Relaxed surfaces of Ti3Ge2Os5 (R-3m)

Miller indices refer to the conventional cell with roughly a = 4.3 Å, c = 26.5 Å. A slab's termination, or an adsorbate's site, needn't be the most stable one. Unless it was free, the lattice is the bulk crystal's, which may come from another functional.

A (11-20) slab (10 Ge, 25 Os and 15 Ti atoms), relaxed in r2SCAN:
50
Lattice="7.4601 0 0 2.4867 8.8299 0 0 0 23.3142" pbc="T T F"
Ge 4.99 1.839 7.19
Ge 4.957 6.991 7.19
Ti 0 0 7.347
Ti 2.487 3.429 7.327
Ti 7.46 5.401 7.327
Os 7.417 2.722 7.445
Os 4.973 4.415 7.403
Os 2.53 6.108 7.445
Os 2.582 0.771 7.491
Os 7.365 8.059 7.491
Os 6.233 0.865 9.505
Ge 1.237 1.782 9.471
Os 3.718 2.659 9.509
Ti 6.202 3.491 9.473
Os 1.243 4.415 9.477
Ti 3.745 5.339 9.473
Os 6.229 6.171 9.509
Ge 8.71 7.048 9.471
Os 3.714 7.965 9.505
Ti 3.73 0 9.556
Ti 0 0 11.657
Os 2.466 0.907 11.657
Ge 4.989 1.767 11.657
Os 7.464 2.665 11.657
Ti 2.498 3.523 11.657
Os 4.973 4.415 11.657
Ti 7.449 5.307 11.657
Os 2.482 6.165 11.657
Ge 4.958 7.063 11.657
Os 7.481 7.923 11.657
Ti 3.73 0 13.758
Os 6.233 0.865 13.809
Ge 1.237 1.782 13.843
Os 3.718 2.659 13.805
Ti 6.202 3.491 13.842
Os 1.243 4.415 13.837
Ti 3.745 5.339 13.842
Os 6.229 6.171 13.805
Ge 8.71 7.048 13.843
Os 3.714 7.965 13.809
Os 2.582 0.771 15.823
Os 7.365 8.059 15.823
Os 7.417 2.722 15.869
Os 4.973 4.415 15.912
Os 2.53 6.108 15.869
Ti 0 0 15.967
Ti 2.487 3.429 15.987
Ti 7.46 5.401 15.987
Ge 4.99 1.839 16.125
Ge 4.957 6.991 16.125

A (1 0 -1 10) slab (10 Ge, 25 Os and 15 Ti atoms), relaxed in r2SCAN:
50
Lattice="4.3071 0 0 0 15.25 0 0 0 23.3905" pbc="T T F"
Ge 0 6.124 7.246
Ge 0 12.187 7.221
Ti 0 3.104 7.298
Ti 0 9.204 7.379
Ti 0 15.152 7.389
Os 2.154 1.528 7.459
Os 2.154 4.672 7.459
Os 2.154 7.573 7.505
Os 2.154 10.805 7.533
Os 2.154 13.57 7.536
Os 0 1.527 9.489
Ti 2.154 3.039 9.468
Os 0 4.564 9.526
Ti 2.154 6.119 9.517
Os 0 7.646 9.542
Ge 2.154 9.153 9.522
Ge 2.154 15.231 9.519
Os 0 10.66 9.552
Ti 2.154 12.194 9.615
Os 0 13.728 9.57
Os 2.154 1.515 11.646
Os 2.154 4.588 11.649
Ti 0 0 11.695
Ge 0 3.052 11.652
Ti 0 6.09 11.719
Os 2.154 7.625 11.695
Ti 0 9.16 11.671
Os 2.154 10.662 11.742
Ge 0 12.198 11.738
Os 2.154 13.735 11.745
Os 0 1.522 13.82
Ti 2.154 3.056 13.776
Os 0 4.59 13.838
Os 0 7.604 13.848
Ge 2.154 0.019 13.872
Ge 2.154 6.097 13.869
Ti 2.154 9.131 13.874
Os 0 10.686 13.865
Ti 2.154 12.211 13.922
Os 0 13.723 13.901
Os 2.154 1.68 15.855
Os 2.154 4.445 15.857
Os 2.154 7.677 15.885
Os 2.154 10.577 15.932
Os 2.154 13.722 15.931
Ti 0 0.098 16.001
Ti 0 6.046 16.011
Ge 0 9.126 16.145
Ti 0 12.146 16.093
Ge 0 3.063 16.17

A (0001) slab (4 Ge, 10 Os and 6 Ti atoms), relaxed in r2SCAN with the first 10 atoms held:
20
Lattice="4.3071 0 0 -2.1536 3.7301 0 0 0 31.4672" pbc="T T F"
Os 2.154 1.243 11.78
Ti 0 0 12.619
Os 0 2.487 13.534
Ti 2.154 1.243 14.448
Os 0 0 15.287
Ge 0 2.487 16.18
Os 2.154 1.243 17.067
Ti 0 0 17.949
Os 0 2.487 18.83
Ge 2.154 1.243 19.718
Ge 0 0 7.523
Os 0 2.487 8.348
Ti 2.154 1.243 8.994
Os 0 0 10.083
Ge 0 2.487 10.877
Os 0 0 20.609
Ti 0 2.487 21.491
Os 2.154 1.243 22.34
Ti 0 0 23.213
Os 0 2.487 23.908

A (10-17) slab (16 Ge, 40 Os and 24 Ti atoms), relaxed in r2SCAN:
80
Lattice="4.3071 0 0 0 24.7967 0 0 0 25.326" pbc="T T F"
Os 0 9.623 7.598
Ti 2.154 11.101 7.682
Ti 0 23.509 7.668
Ge 0 1.618 7.938
Os 2.154 0.137 8.029
Os 0 12.587 8.083
Ge 2.154 14.018 8.073
Os 2.154 2.924 8.494
Ti 0 4.491 8.634
Os 0 15.354 8.582
Ti 2.154 16.983 8.721
Os 2.154 6.1 9.033
Ge 2.154 19.992 9.04
Ge 0 7.538 9.128
Os 0 18.566 9.113
Os 2.154 9.058 9.446
Os 0 21.378 9.423
Ti 2.154 22.822 9.637
Ti 0 10.559 9.766
Os 0 24.389 9.979
Os 2.154 12.067 10.088
Ti 2.154 1.124 10.268
Ti 0 13.591 10.355
Os 0 2.635 10.512
Os 2.154 15.075 10.609
Ge 2.154 4.143 10.733
Ge 0 16.589 10.806
Os 0 5.628 11.006
Os 2.154 18.051 11.086
Ti 2.154 7.164 11.302
Ti 0 19.545 11.386
Os 0 8.639 11.593
Os 2.154 21.026 11.575
Ge 2.154 10.161 11.848
Ge 0 22.528 11.784
Os 2.154 24.029 12.069
Os 0 11.677 12.208
Ti 0 0.714 12.413
Ti 2.154 13.164 12.5
Os 2.154 2.245 12.613
Os 0 14.697 12.713
Ti 0 3.777 12.826
Ti 2.154 16.227 12.913
Os 2.154 5.265 13.118
Os 0 17.709 13.257
Ge 0 6.78 13.478
Ge 2.154 19.21 13.542
Os 2.154 8.303 13.733
Os 0 20.712 13.751
Ti 2.154 22.193 13.94
Ti 0 9.777 14.024
Os 0 23.686 14.24
Os 2.154 11.313 14.32
Ge 2.154 0.352 14.52
Ge 0 12.798 14.593
Os 0 1.866 14.717
Os 2.154 14.306 14.814
Ti 2.154 3.351 14.971
Ti 0 15.817 15.058
Os 0 4.875 15.238
Os 2.154 17.349 15.347
Ti 2.154 6.382 15.56
Ti 0 18.916 15.689
Os 0 7.883 15.88
Os 2.154 20.36 15.903
Ge 2.154 9.403 16.198
Os 2.154 23.172 16.213
Os 0 10.842 16.293
Ge 0 21.746 16.286
Ti 0 24.755 16.605
Os 2.154 1.587 16.744
Ti 2.154 12.45 16.692
Os 0 14.018 16.832
Os 2.154 4.354 17.243
Ge 0 2.923 17.253
Os 0 16.804 17.297
Ge 2.154 15.324 17.388
Ti 0 5.84 17.644
Os 2.154 7.318 17.728
Ti 2.154 18.229 17.659

A (11-23) slab (20 Ge, 50 Os and 30 Ti atoms), relaxed in r2SCAN with the first 38 atoms held:
100
Lattice="9.1734 0 0 2.0223 14.7826 0 0 0 25.1611" pbc="T T F"
Os 3.576 2.021 10.697
Os 4.587 9.412 10.697
Ti 5.13 6.828 10.914
Ti 6.141 14.219 10.914
Os 5.6 4.254 11.113
Os 6.612 11.645 11.113
Ge 6.123 1.672 11.324
Ge 7.134 9.064 11.324
Os 7.651 6.483 11.534
Os 8.662 13.874 11.534
Ti 8.162 3.903 11.743
Ti 9.173 11.294 11.743
Os 8.674 1.323 11.952
Os 9.685 8.715 11.952
Ge 1.028 6.134 12.162
Ge 2.04 13.525 12.162
Os 1.551 3.553 12.374
Os 2.562 10.944 12.374
Ti 2.021 0.978 12.573
Ti 3.032 8.37 12.573
Os 3.576 5.786 12.789
Os 4.587 13.177 12.789
Ti 4.119 3.201 13.006
Ti 5.13 10.593 13.006
Os 4.589 0.627 13.205
Os 5.6 8.018 13.205
Ge 6.123 5.437 13.416
Ge 7.134 12.828 13.416
Os 6.64 2.856 13.627
Os 7.651 10.248 13.627
Ti 7.151 0.277 13.836
Ti 8.162 7.668 13.836
Os 8.674 5.088 14.044
Os 9.685 12.479 14.044
Ge 9.191 2.507 14.255
Ge 10.202 9.899 14.255
Os 1.551 7.317 14.466
Os 2.562 14.709 14.466
Ti 9.319 3.632 7.689
Ti 10.25 11.438 7.689
Ge 3.155 13.39 7.742
Os 9.721 14.079 7.674
Os 0.386 1.126 7.943
Ge 2.069 6.039 7.94
Os 1.562 8.581 7.993
Ti 3.021 0.856 8.346
Os 2.621 3.484 8.318
Os 3.57 10.905 8.316
Ti 3.999 8.273 8.358
Os 4.542 5.66 8.694
Os 5.489 13.028 8.684
Ti 5.197 3.033 8.803
Ti 6.162 10.43 8.791
Os 5.646 0.417 9.005
Ge 7.98 12.623 9.028
Ge 7.08 5.317 9.125
Os 6.488 7.888 9.1
Os 7.693 2.766 9.42
Os 8.7 10.189 9.408
Ti 9.113 7.522 9.531
Ti 8.178 0.172 9.8
Os 9.627 4.976 9.865
Os 10.677 12.395 9.889
Ge 1.08 2.391 10.084
Ge 2.053 9.797 10.11
Os 2.531 7.203 10.318
Os 3.595 14.607 10.305
Ti 3.025 4.646 10.466
Ti 4.031 12.024 10.477
Ti 2.009 4.753 14.66
Ti 3.026 12.125 14.67
Os 2.539 2.153 14.888
Os 3.581 9.52 14.885
Ti 4.119 6.923 15.097
Ti 5.116 14.333 15.137
Ge 5.067 1.706 15.337
Os 4.598 4.332 15.273
Os 5.621 11.722 15.297
Ge 6.124 9.228 15.629
Os 7.683 13.926 15.667
Os 6.686 6.664 15.763
Ti 7.185 4.161 15.997
Os 8.62 8.734 15.994
Ti 8.203 11.364 15.962
Os 7.558 1.516 16.147
Ge 10.183 13.698 16.43
Os 0.623 3.691 16.453
Ge 9.184 6.228 16.511
Os 1.719 11.055 16.483
Ti 0.976 1.106 16.791
Ti 1.992 8.47 16.783
Os 2.544 5.855 16.874
Os 3.551 13.255 16.861
Os 3.631 0.848 17.232
Ti 3.026 3.366 17.197
Os 4.509 7.966 17.206
Ti 4.126 10.611 17.164
Os 5.601 2.642 17.453
Ge 5.972 13.088 17.491
Ge 5.066 5.386 17.594
